Relaxed structures: Im-3m Li(110) on Fm-3m Co(111)

5 cells of Li(110) on 8 of Co(111), with [1-10] along [10-1]; the film is strained by +0.8% and −1.2% in the plane and +0.6% along its normal. The learned potential PET-MAD placed the film on the substrate, for up to three pairs of terminations. DFT then relaxed up to 6 Å on each side of the interface, with the rest of the substrate held and the rest of the film rigid, and the same atoms of each slab alone.

The interface (Co48Li25), relaxed in r2SCAN+rVV10:
73
Lattice="-4.953 0 0 2.4765 -8.5788 0 0 0 35.84" pbc="T T F"
Co -1.238 -7.864 6.9
Co 1.238 -7.864 6.9
Co -2.477 -5.719 6.9
Co 0 -5.719 6.9
Co -3.715 -3.575 6.9
Co -1.238 -3.575 6.9
Co -2.477 -1.43 6.9
Co 0 -1.43 6.9
Co -2.477 -7.149 8.922
Co 0 -7.149 8.922
Co -1.238 -5.004 8.922
Co 1.238 -5.004 8.922
Co -2.477 -2.86 8.922
Co 0 -2.86 8.922
Co -3.715 -0.715 8.922
Co -1.238 -0.715 8.922
Co -1.238 -6.434 10.945
Co 1.238 -6.434 10.945
Co -2.477 -4.289 10.945
Co 0 -4.289 10.945
Co -3.715 -2.145 10.945
Co -1.238 -2.145 10.945
Co -2.477 0 10.945
Co 0 0 10.945
Co -1.238 -7.866 12.949
Co -3.715 -3.573 12.949
Co 1.238 -7.864 12.963
Co -2.474 -5.719 12.96
Co -0.003 -5.719 12.96
Co -1.238 -3.576 12.964
Co -2.477 -1.429 12.962
Co 0.001 -1.431 12.963
Co -2.471 -7.16 14.974
Co -0.016 -7.159 14.976
Co -1.245 -5.01 15.011
Co 1.232 -5 14.96
Co -2.489 -2.866 14.978
Co 0.003 -2.866 14.981
Co -3.72 -0.711 14.987
Co -1.246 -0.724 14.988
Co 1.238 -6.431 16.873
Co -1.24 -2.207 16.944
Co -1.242 -6.442 17.032
Co -2.501 -4.3 16.981
Co 0.006 -4.308 16.986
Co -3.719 -2.089 16.965
Co -2.453 -0.003 16.988
Co -0.041 -0.008 16.981
Li -1.284 -8.161 19.184
Li -1.287 -4.837 19.202
Li -3.762 -3.198 19.183
Li -1.291 -1.232 19.202
Li 1.178 -6.534 19.252
Li -1.286 -3.097 21.72
Li -3.764 -1.358 21.71
Li 1.189 -8.222 21.803
Li -1.288 -6.526 21.752
Li 1.188 -4.819 21.788
Li -1.276 -8.238 24.207
Li 1.201 -6.522 24.207
Li -1.276 -4.806 24.207
Li -3.752 -3.09 24.207
Li -1.276 -1.375 24.207
Li 1.198 -8.235 26.634
Li -1.278 -6.519 26.634
Li 1.198 -4.803 26.634
Li -1.278 -3.087 26.634
Li -3.755 -1.371 26.634
Li -1.286 -8.233 29.006
Li 1.191 -6.517 29.006
Li -1.286 -4.801 29.006
Li -3.762 -3.086 29.006
Li -1.286 -1.37 29.006

The strained slab of Im-3m Li(110) alone (Li25), relaxed in r2SCAN+rVV10:
25
Lattice="-4.953 0 0 2.4765 -8.5788 0 0 0 23.04" pbc="T T F"
Li -1.283 -8.23 6.723
Li 1.193 -6.514 6.723
Li -1.283 -4.799 6.723
Li -3.76 -3.083 6.723
Li -1.283 -1.367 6.723
Li 1.201 -8.232 9.095
Li -1.275 -6.516 9.095
Li 1.201 -4.801 9.095
Li -1.275 -3.085 9.095
Li -3.752 -1.369 9.095
Li -1.272 -8.236 11.517
Li 1.204 -6.52 11.517
Li -1.272 -4.804 11.517
Li -3.748 -3.088 11.517
Li -1.272 -1.373 11.517
Li 1.202 -8.233 13.944
Li -1.274 -6.517 13.944
Li 1.202 -4.801 13.944
Li -1.274 -3.086 13.944
Li -3.751 -1.37 13.944
Li -1.282 -8.231 16.317
Li 1.195 -6.515 16.317
Li -1.282 -4.8 16.317
Li -3.758 -3.084 16.317
Li -1.282 -1.368 16.317
